Relaxed structures: Cmcm SrSn(010) on P63/mmc Ru(10-10)

5 cells of SrSn(010) on 10 of Ru(10-10), with [100] along [1-21-3]; the film is strained by +2.3% and −1.3% in the plane and −0.1% along its normal. The learned potential PET-MAD placed the film on the substrate, for up to three pairs of terminations. DFT then relaxed up to 6 Å on each side of the interface, with the rest of the substrate held and the rest of the film rigid, and the same atoms of each slab alone.

The interface (100 Ru, 20 Sn and 20 Sr atoms), relaxed in r2SCAN+rVV10:
140
Lattice="2.6992 4.2669 0 -18.8941 12.8008 0 0 0 34.56" pbc="T T F"
Ru -2.698 3.196 6.71
Ru 0.001 3.196 6.71
Ru -10.796 7.463 6.71
Ru -8.097 7.463 6.71
Ru -5.397 7.463 6.71
Ru -2.698 7.463 6.71
Ru -16.194 11.73 6.71
Ru -13.495 11.73 6.71
Ru -10.796 11.73 6.71
Ru -16.194 15.996 6.71
Ru -1.348 1.063 7.372
Ru -6.746 5.33 7.372
Ru -4.047 5.33 7.372
Ru -1.348 5.33 7.372
Ru -12.144 9.597 7.372
Ru -9.445 9.597 7.372
Ru -6.746 9.597 7.372
Ru -17.543 13.864 7.372
Ru -14.843 13.864 7.372
Ru -12.144 13.864 7.372
Ru -4.05 3.199 8.896
Ru -1.35 3.199 8.896
Ru 1.349 3.199 8.896
Ru -9.448 7.466 8.896
Ru -6.749 7.466 8.896
Ru -4.05 7.466 8.896
Ru -14.846 11.732 8.896
Ru -12.147 11.732 8.896
Ru -9.448 11.732 8.896
Ru -14.846 15.999 8.896
Ru 0 1.065 9.665
Ru -5.399 5.332 9.665
Ru -2.699 5.331 9.665
Ru 0 5.331 9.665
Ru -13.496 9.598 9.665
Ru -10.797 9.598 9.665
Ru -8.098 9.598 9.665
Ru -5.399 9.598 9.665
Ru -16.195 13.865 9.665
Ru -13.496 13.865 9.665
Ru -2.7 3.2 11.25
Ru -0.001 3.2 11.25
Ru -10.797 7.467 11.25
Ru -8.098 7.466 11.25
Ru -5.399 7.466 11.25
Ru -2.7 7.466 11.25
Ru -16.196 11.733 11.25
Ru -13.497 11.733 11.25
Ru -10.797 11.733 11.25
Ru -16.196 16 11.25
Ru -1.356 1.066 12.007
Ru -6.749 5.333 12.016
Ru -4.047 5.333 12.006
Ru -1.35 5.328 12.008
Ru -12.148 9.6 12.003
Ru -9.448 9.598 12.017
Ru -6.749 9.599 12.017
Ru -17.544 13.868 12.003
Ru -14.839 13.868 12.007
Ru -12.146 13.872 12.009
Ru -4.04 3.185 13.575
Ru -1.344 3.207 13.602
Ru 1.354 3.204 13.604
Ru -9.444 7.462 13.614
Ru -6.753 7.466 13.614
Ru -4.053 7.462 13.596
Ru -14.849 11.73 13.602
Ru -12.155 11.746 13.572
Ru -9.444 11.734 13.591
Ru -14.846 16.001 13.602
Ru 0 1.071 14.317
Ru -5.395 5.322 14.341
Ru -10.802 9.608 14.345
Ru -16.189 13.868 14.318
Ru -2.698 5.335 14.356
Ru 0.008 5.329 14.366
Ru -13.495 9.599 14.357
Ru -8.086 9.606 14.358
Ru -5.411 9.591 14.356
Ru -13.503 13.871 14.361
Ru -2.675 3.212 15.845
Ru -2.653 7.438 15.828
Ru -13.523 11.725 15.85
Ru -10.836 11.755 15.807
Ru -0.013 3.224 15.932
Ru -5.44 7.444 15.892
Ru -10.757 7.486 15.889
Ru -8.098 7.465 15.909
Ru -16.18 11.721 15.919
Ru -16.184 16.008 15.885
Ru -17.535 13.887 16.45
Ru -6.757 5.219 16.53
Ru -9.438 9.707 16.542
Ru -1.315 1.073 16.648
Ru -1.32 5.365 16.645
Ru -12.177 13.822 16.62
Ru -4.07 5.335 16.671
Ru -12.13 9.592 16.691
Ru -6.749 9.596 16.738
Ru -14.869 13.874 16.671
Sn -3.091 7.175 18.493
Sn -10.487 11.917 18.461
Sr -2.502 3.464 18.85
Sr -13.822 11.341 18.868
Sr -6.346 6.391 18.982
Sr -9.929 8.434 18.969
Sr -17.603 13.717 19.047
Sn 0.652 4.353 19.076
Sn -14.307 14.634 19.243
Sn -6.785 9.549 19.497
Sn -1.117 5.673 21.232
Sn -4.842 8.281 21.317
Sn -8.731 10.796 21.32
Sn -12.469 13.369 21.262
Sn -16.269 15.907 21.264
Sr -4.329 4.832 21.922
Sr -11.947 9.953 21.921
Sr -0.624 2.311 21.96
Sr -15.683 12.463 21.993
Sr -8.139 7.407 22.081
Sr -1.127 5.686 24.715
Sr -4.906 8.246 24.715
Sr -8.684 10.806 24.715
Sr -12.463 13.366 24.715
Sr -16.242 15.926 24.715
Sn -0.588 2.271 25.421
Sn -4.367 4.831 25.421
Sn -8.146 7.391 25.421
Sn -11.925 9.951 25.421
Sn -15.703 12.511 25.421
Sn -2.475 3.552 27.363
Sn -6.254 6.112 27.363
Sn -10.033 8.672 27.363
Sn -13.812 11.232 27.363
Sn -17.591 13.793 27.363
Sr 0.764 4.405 27.88
Sr -3.015 6.965 27.88
Sr -6.794 9.525 27.88
Sr -10.573 12.086 27.88
Sr -14.351 14.646 27.88

The strained slab of Cmcm SrSn(010) alone (20 Sn and 20 Sr atoms), relaxed in r2SCAN+rVV10:
40
Lattice="2.6992 4.2669 0 -18.8941 12.8008 0 0 0 22.4" pbc="T T F"
Sr -2.461 3.56 6.663
Sr -6.239 6.12 6.663
Sr -10.018 8.68 6.663
Sr -13.797 11.24 6.663
Sr -17.576 13.8 6.663
Sn 0.779 4.413 7.214
Sn -3 6.973 7.214
Sn -6.779 9.533 7.214
Sn -10.558 12.093 7.214
Sn -14.337 14.654 7.214
Sn -1.111 5.692 9.125
Sn -4.89 8.252 9.126
Sn -8.669 10.812 9.125
Sn -12.448 13.372 9.125
Sn -16.227 15.932 9.125
Sr -0.571 2.279 9.82
Sr -4.35 4.839 9.82
Sr -8.129 7.399 9.82
Sr -11.908 9.959 9.82
Sr -15.687 12.519 9.82
Sr -1.109 5.69 12.56
Sr -4.888 8.25 12.56
Sr -8.667 10.81 12.56
Sr -12.445 13.37 12.56
Sr -16.224 15.931 12.56
Sn -0.57 2.275 13.266
Sn -4.349 4.835 13.266
Sn -8.128 7.395 13.266
Sn -11.907 9.956 13.266
Sn -15.685 12.516 13.266
Sn -2.458 3.556 15.208
Sn -6.236 6.117 15.208
Sn -10.015 8.677 15.208
Sn -13.794 11.237 15.208
Sn -17.573 13.797 15.208
Sr 0.782 4.41 15.725
Sr -2.997 6.97 15.725
Sr -6.776 9.53 15.725
Sr -10.555 12.09 15.725
Sr -14.334 14.65 15.725
